Relaxed surfaces of Bi2AsTe (R-3m)

Miller indices refer to the conventional cell with roughly a = 4.5 Å, c = 20.6 Å. A slab's termination, or an adsorbate's site, needn't be the most stable one. Unless it was free, the lattice is the bulk crystal's, which may come from another functional.

A (2 1 -3 10) slab with Bi2Te2 beyond the crystal's formula (8 As, 18 Bi and 10 Te atoms), relaxed in r2SCAN+rVV10:
36
Lattice="8.5356 0 0 -2.3674 11.6552 0 0 0 25.1873" pbc="T T F"
Te 0.162 1.598 7.181
Bi 5.533 2.614 7.843
Bi 2.466 3.551 7.775
Te -0.105 5.9 8.448
As 4.16 5.962 8.569
Bi 2.168 7.833 9.008
Bi 6.23 7.865 9.14
Te -0.162 10.352 9.401
As 4.137 10.296 9.747
Bi -0.012 0.586 9.891
Bi 4.547 0.607 9.933
As 6.208 3.09 10.562
Te 2.037 3.081 10.7
Bi 4.326 5.076 11.22
Bi -0.3 4.995 11.349
Te 1.909 7.354 11.908
As 6.215 7.372 11.865
Bi 4.223 9.55 12.501
Bi -0.422 9.426 12.687
Te 1.892 11.622 13.279
As 6.122 11.604 13.323
Bi 6.468 2.326 13.839
Bi 1.843 2.245 13.967
Te 4.132 4.24 14.488
As -0.04 4.231 14.625
Bi 1.621 6.714 15.254
Bi 6.181 6.735 15.296
As -0.336 8.68 15.441
Te 3.963 8.624 15.786
Bi 6.107 11.111 16.048
Bi 1.633 11.144 16.18
As 2.009 1.359 16.619
Te 6.274 1.421 16.739
Bi 0.636 4.707 17.344
Bi 3.702 3.77 17.412
Te 6.006 5.723 18.006

A (2 1 -3 10) slab with Bi4Te2 beyond the crystal's formula (16 As, 36 Bi and 18 Te atoms), relaxed in r2SCAN+rVV10:
70
Lattice="8.5356 0 0 3.8009 23.3104 0 0 0 25.4314" pbc="T T F"
Bi 5.506 0.985 7.222
Bi 12.011 22.99 7.5
Te 2.333 3.098 7.946
Te 8.915 14.491 7.93
As 6.609 3.241 8.202
Bi 10.976 16.648 8.44
Bi 4.612 5.096 8.472
Bi 5.367 15.609 8.534
Bi 8.797 5.159 8.574
Te 2.205 7.599 8.907
As 6.504 7.49 9.147
Te 8.279 19.072 9.146
As 4.155 19.052 9.362
Bi 10.717 20.981 9.58
Bi 4.61 9.401 9.686
Bi 8.548 9.357 9.827
Bi 6.078 21.037 9.77
Te 4.516 0.198 10.041
As 0.111 0.189 10.203
Te 2.094 11.675 10.488
As 6.433 11.689 10.514
Bi 8.463 13.771 10.68
Bi 2.217 2.016 10.771
Bi 4.495 13.734 10.783
Bi 6.78 2.193 10.904
As 6.159 16.126 11.179
As 8.654 4.489 11.253
Te 4.329 4.462 11.399
Te 10.529 16.115 11.394
Bi 6.645 6.511 11.884
Bi 4.273 18.169 12.025
Bi 8.195 18.178 11.996
Bi 2.024 6.45 12.225
Te 4.268 8.669 12.716
As 8.536 8.669 12.716
As 6.168 20.324 12.716
Te 10.436 20.324 12.716
Bi 6.511 10.887 13.207
Bi 4.142 22.47 13.436
Bi 8.063 22.479 13.407
Bi 1.891 10.827 13.548
Te 6.542 1.222 14.038
Te 4.207 12.875 14.032
As 8.417 12.849 14.178
As 2.377 1.211 14.253
Bi 10.292 15.145 14.528
Bi 4.041 3.603 14.649
Bi 6.319 15.321 14.66
Bi 8.608 3.566 14.752
As 2.102 5.649 14.918
Te 6.441 5.662 14.943
As 8.425 17.148 15.228
Te 4.019 17.139 15.391
Bi 8.523 7.981 15.604
Bi 3.926 7.937 15.745
Bi 6.258 19.611 15.661
Bi 10.155 19.666 15.851
As 8.182 21.595 16.069
As 2.032 9.847 16.284
Te 4.058 21.576 16.286
Te 6.331 9.738 16.525
Bi 3.168 1.728 16.897
Bi 8.274 12.178 16.857
Bi 6.095 0.689 16.991
Bi 3.924 12.242 16.96
As 10.462 14.096 17.229
Te 8.156 2.846 17.501
Te 6.203 14.239 17.485
Bi 8.861 17.658 17.931
Bi 3.029 16.352 18.21

A (10-14) slab (5 As, 10 Bi and 5 Te atoms), relaxed in r2SCAN+rVV10:
20
Lattice="4.4952 0 0 0 8.5356 0 0 0 27.0748" pbc="T T F"
Te 2.248 1.868 7.229
Bi 0 8.401 7.28
As 2.248 6.143 7.422
Bi 0 4.395 7.52
As 0 8.443 10.126
Bi 2.248 6.54 10.206
Te 0 4.154 10.524
Bi 2.248 1.895 10.578
Bi 0 0.401 13.242
As 2.248 2.367 13.537
Te 2.248 6.635 13.537
Bi 0 4.334 13.833
Bi 2.248 2.84 16.497
Te 0 0.581 16.551
As 0 4.827 16.949
Bi 2.248 6.73 16.869
Bi 0 0.34 19.555
As 2.248 7.127 19.652
Te 2.248 2.867 19.846
Bi 0 4.87 19.794

A (10-17) slab (14 As, 28 Bi and 14 Te atoms), relaxed in r2SCAN+rVV10:
56
Lattice="8.9904 0 0 -2.2476 11.3325 0 0 0 30.754" pbc="T T F"
Te -0.186 6.59 7.304
Bi 1.863 4.51 7.715
Bi 6.318 5.115 8.076
As 4.537 2.309 8.303
As 0.18 2.418 8.374
Bi 2.282 0.608 8.622
Bi 6.534 0.482 8.866
Te 2.516 9.356 9.381
Te 6.906 9.331 9.581
Bi 4.711 7.185 9.931
Bi 0.103 7.361 10.315
As 2.337 5.181 10.4
As 6.95 5.184 10.735
Bi 4.513 3.372 10.884
Bi 0.155 3.301 11.069
Te 2.355 1.012 11.691
Te 6.808 1.063 11.752
Bi 2.323 10.225 12.544
Bi 6.782 10.195 12.485
As 4.577 8.32 13.063
As 0.026 8.328 13.169
Bi 2.184 6.375 13.428
Bi 6.785 6.431 13.596
Te 4.495 4.141 14.225
Te 0.046 4.183 14.319
Bi 2.246 1.882 14.809
Bi 6.731 1.99 15.064
As 2.261 11.307 15.265
As 8.977 0.026 15.489
Bi 4.507 9.343 15.69
Bi 0.001 9.45 15.945
Te 2.202 7.149 16.435
Te 6.743 7.191 16.529
Bi 4.453 4.901 17.158
Bi 0.063 4.957 17.326
As 2.222 3.004 17.585
As 6.661 3.013 17.691
Bi -0.075 1.108 18.21
Bi 4.456 1.137 18.269
Te 4.43 10.27 19.002
Te -0.107 10.321 19.063
Bi 2.092 8.031 19.685
Bi 6.725 7.96 19.87
As 4.288 6.149 20.019
Bi 2.144 3.971 20.439
As -0.089 6.151 20.354
Bi 6.527 4.148 20.823
Te 4.332 2.001 21.173
Te -0.269 1.976 21.373
Bi 4.704 10.85 21.888
Bi -0.035 10.725 22.132
As 2.067 8.915 22.38
As 6.701 9.024 22.451
Bi 4.92 6.218 22.678
Bi 0.385 6.822 23.039
Te 2.434 4.742 23.45

A (11-23) slab (14 As, 28 Bi and 14 Te atoms), relaxed in r2SCAN+rVV10:
56
Lattice="7.7859 0 0 -2.5953 14.2781 0 0 0 29.3932" pbc="T T F"
As 0.04 0.148 7.47
Bi 5.722 6.411 7.721
Bi 2.882 13.101 7.95
Te 1.384 3.965 8.328
Te -0.072 10.989 8.279
Bi 5.111 9.185 8.814
Bi 6.803 2.283 8.876
As 3.892 0.717 9.378
As 2.542 7.982 9.487
Bi 0.218 6.323 9.732
Bi -1.106 13.461 9.665
Te 5.018 4.883 10.196
Te 3.765 11.839 10.512
Bi 1.198 10.019 10.794
Bi 2.581 2.918 11.018
As -1.49 8.63 11.39
As -0.073 1.493 11.452
Bi 5.136 0.055 11.886
Bi 3.826 7.182 11.876
Te 1.335 5.273 12.686
Te -0.009 12.479 12.685
Bi 6.491 3.543 13.168
Bi 5.253 10.67 13.152
As 3.861 2.16 13.665
As 2.602 9.275 13.78
Bi -0.032 7.849 14.086
Bi 1.281 0.668 14.154
Te 5.191 6.046 14.697
Te 3.893 13.185 14.697
Bi 1.314 11.424 15.239
Bi 2.627 4.244 15.307
As -0.007 2.817 15.613
As -1.266 9.933 15.728
Bi 5.128 1.422 16.241
Bi 3.891 8.549 16.225
Te 1.26 6.819 16.708
Te 0.009 13.892 16.708
Bi 6.556 4.911 17.517
Bi 5.246 12.037 17.508
As 2.668 10.6 17.941
As 4.086 3.463 18.003
Bi 0.014 9.174 18.375
Bi 1.397 2.073 18.599
Te 6.617 0.253 18.881
Te 5.363 7.21 19.197
Bi 2.377 5.769 19.661
Bi 1.106 12.909 19.729
As 0.054 4.111 19.906
As -1.297 11.375 20.015
Bi 3.578 9.81 20.518
Bi 5.27 2.908 20.579
Te 2.668 1.103 21.114
Te 1.211 8.128 21.065
Bi 4.904 13.27 21.443
Bi 4.659 5.682 21.673
As 2.555 11.944 21.923

A (11-20) slab (7 As, 14 Bi and 7 Te atoms), relaxed in r2SCAN+rVV10:
28
Lattice="7.256 0 0 -2.7848 7.2709 0 0 0 27.9456" pbc="T T F"
Bi 5.033 2.463 7.087
Bi -0.764 5.252 7.182
Te 2.292 3.539 7.255
As 4.397 7.09 7.344
Bi 0.974 1.634 9.228
As -1.252 3.558 9.432
Bi 3.431 5.536 9.415
Te 0.922 7.223 9.531
Bi 4.891 1.931 11.735
Bi -0.435 5.524 11.726
Te 2.246 3.482 11.763
As 4.492 7.149 11.778
Bi 0.883 1.733 13.959
As 5.865 3.62 13.959
Bi 3.518 5.443 13.959
Te 0.856 7.266 13.959
As 4.492 7.149 16.14
Bi 4.891 1.931 16.182
Te 2.246 3.482 16.154
Bi -0.435 5.524 16.192
Te 0.922 7.223 18.387
As -1.252 3.558 18.486
Bi 3.431 5.536 18.502
Bi 0.974 1.634 18.689
As 4.397 7.09 20.573
Te 2.292 3.539 20.662
Bi -0.764 5.252 20.735
Bi 5.033 2.463 20.831

A (10-11) slab (8 As, 16 Bi and 8 Te atoms), relaxed in r2SCAN+rVV10:
32
Lattice="4.4952 0 0 0 13.7983 0 0 0 29.7539" pbc="T T F"
As 0 13.742 7.347
Bi 2.248 1.438 8.285
Bi 0 7.922 8.547
Te 2.248 10.492 8.906
Te 0 3.924 9.158
Bi 0 12.375 9.682
Bi 2.248 6.066 9.854
As 2.248 0.619 10.989
As 0 7.805 11.251
Bi 0 2.334 11.664
Bi 2.248 9.464 12.015
Te 2.248 4.516 12.981
Te 0 11.597 13.075
Bi 0 6.509 14.022
Bi 2.248 13.582 14.054
As 2.248 8.338 14.709
As 0 1.49 15.044
Bi 2.248 3.319 15.732
Bi 0 10.044 15.7
Te 2.248 12.029 16.679
Te 0 5.312 16.773
Bi 0 0.364 17.739
Bi 2.248 7.494 18.09
As 2.248 2.023 18.503
As 0 9.209 18.765
Bi 0 3.762 19.9
Bi 2.248 11.251 20.072
Te 2.248 5.904 20.596
Te 0 13.135 20.848
Bi 2.248 1.906 21.207
Bi 0 8.39 21.469
As 2.248 9.884 22.407

A (0001) slab (2 As, 4 Bi and 2 Te atoms), relaxed in r2SCAN+rVV10 with the first 3 atoms held:
8
Lattice="4.4952 0 0 -2.2476 3.893 0 0 0 26.1099" pbc="T T F"
As 2.248 1.298 10.618
Bi 0 0 12.104
Te 0 2.595 14.006
Te 0 0 7.207
Bi 0 2.595 8.828
Bi 2.248 1.298 15.815
As 0 0 17.399
Bi 0 2.595 18.637

A (21-34) slab (8 As, 16 Bi and 8 Te atoms), relaxed in r2SCAN+rVV10:
32
Lattice="7.256 0 0 2.7848 11.5626 0 0 0 24.4692" pbc="T T F"
Te 3.737 1.699 7.207
Bi 6.8 9.583 7.221
Bi 1.877 4.002 7.337
As 8.669 7.521 7.313
Bi 3.751 8.678 8.437
Bi 6.403 2.687 8.502
Te 4.995 5.868 8.657
As 0.125 0.065 8.843
Bi 7.678 6.781 9.873
As 1.439 4.124 10.044
Bi 2.417 1.109 10.101
Te 6.499 9.929 10.083
Bi 3.79 5.408 11.354
Bi 9.212 11.125 11.394
Te 5.047 2.343 11.603
As 2.688 8.073 11.614
As 1.489 0.533 12.855
Te 6.387 6.263 12.866
Bi 7.644 3.198 13.115
Bi 5.006 9.043 13.075
As 2.739 4.482 14.425
Bi 9.016 7.497 14.368
Te 7.719 10.24 14.386
Bi 3.755 1.825 14.597
As 4.052 8.541 15.627
Te 6.438 2.738 15.812
Bi 5.03 5.919 15.968
Bi 3.211 11.491 16.033
Bi 2.3 4.604 17.132
As 2.764 1.085 17.157
Bi 7.418 10.585 17.248
Te 7.696 6.907 17.263
